Relaxed structures: Fm-3m Al(111) on R-3m Bi2Te2S(0001)

7 cells of Al(111) on 3 of Bi2Te2S(0001), with [2-31] along [10-10]; the film is strained by −0.9% and −0.9% in the plane and +0.9% along its normal. The learned potential PET-MAD placed the film on the substrate, for up to three pairs of terminations. DFT then relaxed up to 6 Å on each side of the interface, with the rest of the substrate held and the rest of the film rigid, and the same atoms of each slab alone.

The interface (Al42Bi18S9Te18), relaxed in r2SCAN+rVV10:
87
Lattice="0 7.3771 0 -6.3888 -3.6886 0 0 0 56" pbc="T T F"
Te -6.383 -3.685 7.105
Te -4.253 0.003 7.105
Te -2.124 3.692 7.105
Bi -4.254 -2.454 8.877
Bi -6.384 1.235 8.877
Bi -2.124 1.235 8.877
S -6.384 -1.227 10.619
S -2.125 -1.227 10.619
S -4.254 2.462 10.619
Bi -4.259 0 12.343
Bi 0 0 12.343
Bi -2.13 3.689 12.343
Te -4.259 -2.459 14.12
Te -2.13 1.23 14.12
Te 0 4.918 14.12
Te -2.13 -1.23 17.3
Te -4.259 2.459 17.3
Te 0 2.459 17.3
Bi -4.259 0 19.077
Bi 0 0 19.077
Bi -2.13 3.689 19.077
S -4.259 -2.459 20.807
S -2.13 1.23 20.807
S 0 4.918 20.807
Bi -2.13 -1.23 22.537
Bi -4.259 2.459 22.537
Bi 0 2.459 22.537
Te -4.259 0 24.314
Te 0 0 24.314
Te -2.13 3.689 24.314
Te -4.259 -2.459 27.494
Te -2.13 1.23 27.494
Te 0 4.918 27.494
Bi -2.13 -1.23 29.271
Bi -4.259 2.459 29.271
Bi 0 2.459 29.271
S -4.255 -0.007 30.997
S -0.009 0 30.999
S -2.129 3.7 30.999
Bi -6.354 1.211 32.691
Bi -2.128 1.263 32.688
Bi -4.283 4.898 32.691
Te -2.127 -1.227 34.449
Te -4.258 2.46 34.544
Te -0.001 2.458 34.537
Al -2.119 6.153 37.427
Al -4.85 -1.76 37.515
Al -3.943 0.869 37.526
Al -1.216 1.408 37.512
Al -5.778 2.996 37.527
Al -3.024 3.52 37.526
Al -0.291 4.056 37.519
Al -3.647 -0.717 39.858
Al -0.919 -0.193 39.854
Al -5.479 1.39 39.867
Al -2.734 1.918 39.867
Al 0 2.446 39.854
Al -4.567 4.03 39.87
Al -1.825 4.557 39.857
Al -6.088 -2.838 42.201
Al -5.176 -0.203 42.201
Al -2.438 0.324 42.201
Al -4.263 2.431 42.201
Al -1.525 2.958 42.201
Al -3.35 5.066 42.201
Al -0.612 5.593 42.201
Al -4.872 -1.784 44.517
Al -3.959 0.851 44.517
Al -1.221 1.378 44.517
Al -5.784 2.958 44.517
Al -3.046 3.485 44.517
Al -0.308 4.012 44.517
Al -2.134 6.12 44.517
Al -3.652 -0.733 46.826
Al -0.914 -0.206 46.826
Al -5.478 1.375 46.826
Al -2.74 1.901 46.826
Al -0.002 2.428 46.826
Al -4.565 4.009 46.826
Al -1.827 4.536 46.826
Al -6.081 -2.838 49.156
Al -5.168 -0.204 49.156
Al -2.43 0.323 49.156
Al -4.255 2.431 49.156
Al -1.517 2.958 49.156
Al -3.343 5.066 49.156
Al -0.605 5.593 49.156

The strained slab of Fm-3m Al(111) alone (Al42), relaxed in r2SCAN+rVV10:
42
Lattice="0 7.3771 0 -6.3888 -3.6886 0 0 0 25.6" pbc="T T F"
Al -4.848 -1.742 6.965
Al -2.11 -1.215 6.965
Al -3.935 0.892 6.965
Al -1.197 1.419 6.965
Al -5.761 3 6.965
Al -3.023 3.527 6.965
Al -0.285 4.054 6.965
Al -6.385 -1.227 9.309
Al -3.647 -0.7 9.309
Al -0.909 -0.173 9.309
Al -5.472 1.408 9.309
Al -2.734 1.935 9.309
Al -4.559 4.043 9.309
Al -1.821 4.569 9.309
Al -6.08 -2.811 11.643
Al -5.167 -0.176 11.643
Al -2.429 0.351 11.643
Al -4.254 2.459 11.643
Al -1.516 2.986 11.643
Al -3.341 5.093 11.643
Al -0.603 5.62 11.643
Al -4.863 -1.757 13.959
Al -3.95 0.878 13.959
Al -1.212 1.405 13.959
Al -5.775 2.986 13.959
Al -3.037 3.513 13.959
Al -0.299 4.04 13.959
Al -2.124 6.147 13.959
Al -6.381 -1.233 16.268
Al -3.643 -0.706 16.268
Al -0.905 -0.179 16.268
Al -5.469 1.402 16.268
Al -2.731 1.929 16.268
Al -4.556 4.037 16.268
Al -1.818 4.564 16.268
Al -6.072 -2.811 18.598
Al -5.159 -0.176 18.598
Al -2.421 0.351 18.598
Al -4.246 2.458 18.598
Al -1.508 2.985 18.598
Al -3.334 5.093 18.598
Al -0.596 5.62 18.598
